Relaxed structures: Sr4As2HBr

In Sr4As2HBr, every Sr atom was replaced by Ca or Ba. Each began in the structure of Sr4As2HBr, and the atoms and the lattice relaxed within its symmetry.

Sr4As2HBr (R-3m), relaxed in LDA (Quantum ESPRESSO):
{"group": "R-3m", "cell": {"a": 4.444, "c": 38.526}, "sites": [["As", "6c", 0, 0, 0.2592], ["Br", "3b", 0, 0, 0.5], ["H", "3a", 0, 0, 0], ["Sr", "6c", 0, 0, 0.1145], ["Sr", "6c", 0, 0, 0.3678]]}

Sr4As2HBr (R-3m), relaxed in rSCAN (VASP):
{"group": "R-3m", "cell": {"a": 4.529, "c": 40.99}, "sites": [["As", "6c", 0, 0, 0.2573], ["Br", "3b", 0, 0, 0.5], ["H", "3a", 0, 0, 0], ["Sr", "6c", 0, 0, 0.1146], ["Sr", "6c", 0, 0, 0.371]]}

Sr4As2HBr (R-3m), relaxed in rev-vdW-DF2 (CP2K):
{"group": "R-3m", "cell": {"a": 4.521, "c": 40.584}, "sites": [["As", "6c", 0, 0, 0.258], ["Br", "3b", 0, 0, 0.5], ["H", "3a", 0, 0, 0], ["Sr", "6c", 0, 0, 0.1145], ["Sr", "6c", 0, 0, 0.3698]]}

Ca4As2HBr (R-3m), unstable to distortion according to a learned potential, relaxed in rSCAN (VASP):
{"group": "R-3m", "cell": {"a": 4.299, "c": 38.287}, "sites": [["As", "6c", 0, 0, 0.2587], ["Br", "3b", 0, 0, 0.5], ["Ca", "6c", 0, 0, 0.113], ["Ca", "6c", 0, 0, 0.37], ["H", "3a", 0, 0, 0]]}

Ca4As2HBr (R-3m), unstable to distortion according to a learned potential, relaxed in rev-vdW-DF2 (CP2K):
{"group": "R-3m", "cell": {"a": 4.289, "c": 37.742}, "sites": [["As", "6c", 0, 0, 0.2596], ["Br", "3b", 0, 0, 0.5], ["Ca", "6c", 0, 0, 0.1128], ["Ca", "6c", 0, 0, 0.3686], ["H", "3a", 0, 0, 0]]}

Ba4As2HBr (R-3m), relaxed in PBEsol (our DFT code):
{"group": "R-3m", "cell": {"a": 4.71, "c": 41.508}, "sites": [["As", "6c", 0, 0, 0.2597], ["Ba", "6c", 0, 0, 0.1146], ["Ba", "6c", 0, 0, 0.3665], ["Br", "3b", 0, 0, 0.5], ["H", "3a", 0, 0, 0]]}

Ba4As2HBr (R-3m), relaxed in LDA (Quantum ESPRESSO) (doubtful: it relaxed to a cell whose proportions differ from the given one's by over 8%):
{"group": "R-3m", "cell": {"a": 4.705, "c": 39.449}, "sites": [["As", "6c", 0, 0, 0.2615], ["Ba", "6c", 0, 0, 0.1142], ["Ba", "6c", 0, 0, 0.3635], ["Br", "3b", 0, 0, 0.5], ["H", "3a", 0, 0, 0]]}

Ba4As2HBr (R-3m), relaxed in rSCAN (VASP):
{"group": "R-3m", "cell": {"a": 4.754, "c": 43.425}, "sites": [["As", "6c", 0, 0, 0.2575], ["Ba", "6c", 0, 0, 0.1154], ["Ba", "6c", 0, 0, 0.3697], ["Br", "3b", 0, 0, 0.5], ["H", "3a", 0, 0, 0]]}

Ba4As2HBr (R-3m), relaxed in rev-vdW-DF2 (CP2K):
{"group": "R-3m", "cell": {"a": 4.751, "c": 42.8}, "sites": [["As", "6c", 0, 0, 0.2583], ["Ba", "6c", 0, 0, 0.1154], ["Ba", "6c", 0, 0, 0.3682], ["Br", "3b", 0, 0, 0.5], ["H", "3a", 0, 0, 0]]}

Ca4As2HBr (R-3m), held on the lattice of Sr4As2HBr, relaxed in r2SCAN (our DFT code):
{"group": "R-3m", "cell": {"a": 4.53, "c": 40.967}, "sites": [["As", "6c", 0, 0, 0.2558], ["Br", "3b", 0, 0, 0.5], ["Ca", "6c", 0, 0, 0.1128], ["Ca", "6c", 0, 0, 0.3758], ["H", "3a", 0, 0, 0]]}

Ca4As2HBr (R-3m), held on the lattice of Sr4As2HBr, relaxed in PBEsol (our DFT code):
{"group": "R-3m", "cell": {"a": 4.482, "c": 39.977}, "sites": [["As", "6c", 0, 0, 0.2571], ["Br", "3b", 0, 0, 0.5], ["Ca", "6c", 0, 0, 0.1124], ["Ca", "6c", 0, 0, 0.3738], ["H", "3a", 0, 0, 0]]}

Ca4As2HBr (R-3m), held on the lattice of Sr4As2HBr, relaxed in LDA (Quantum ESPRESSO):
{"group": "R-3m", "cell": {"a": 4.444, "c": 38.534}, "sites": [["As", "6c", 0, 0, 0.2582], ["Br", "3b", 0, 0, 0.5], ["Ca", "6c", 0, 0, 0.1122], ["Ca", "6c", 0, 0, 0.3719], ["H", "3a", 0, 0, 0]]}

Ca4As2HBr (R-3m), held on the lattice of Sr4As2HBr, relaxed in rSCAN (VASP):
{"group": "R-3m", "cell": {"a": 4.529, "c": 40.99}, "sites": [["As", "6c", 0, 0, 0.2555], ["Br", "3b", 0, 0, 0.5], ["Ca", "6c", 0, 0, 0.1132], ["Ca", "6c", 0, 0, 0.3759], ["H", "3a", 0, 0, 0]]}

Ca4As2HBr (R-3m), held on the lattice of Sr4As2HBr, relaxed in rev-vdW-DF2 (CP2K):
{"group": "R-3m", "cell": {"a": 4.522, "c": 40.581}, "sites": [["As", "6c", 0, 0, 0.2567], ["Br", "3b", 0, 0, 0.5], ["Ca", "6c", 0, 0, 0.1127], ["Ca", "6c", 0, 0, 0.3742], ["H", "3a", 0, 0, 0]]}
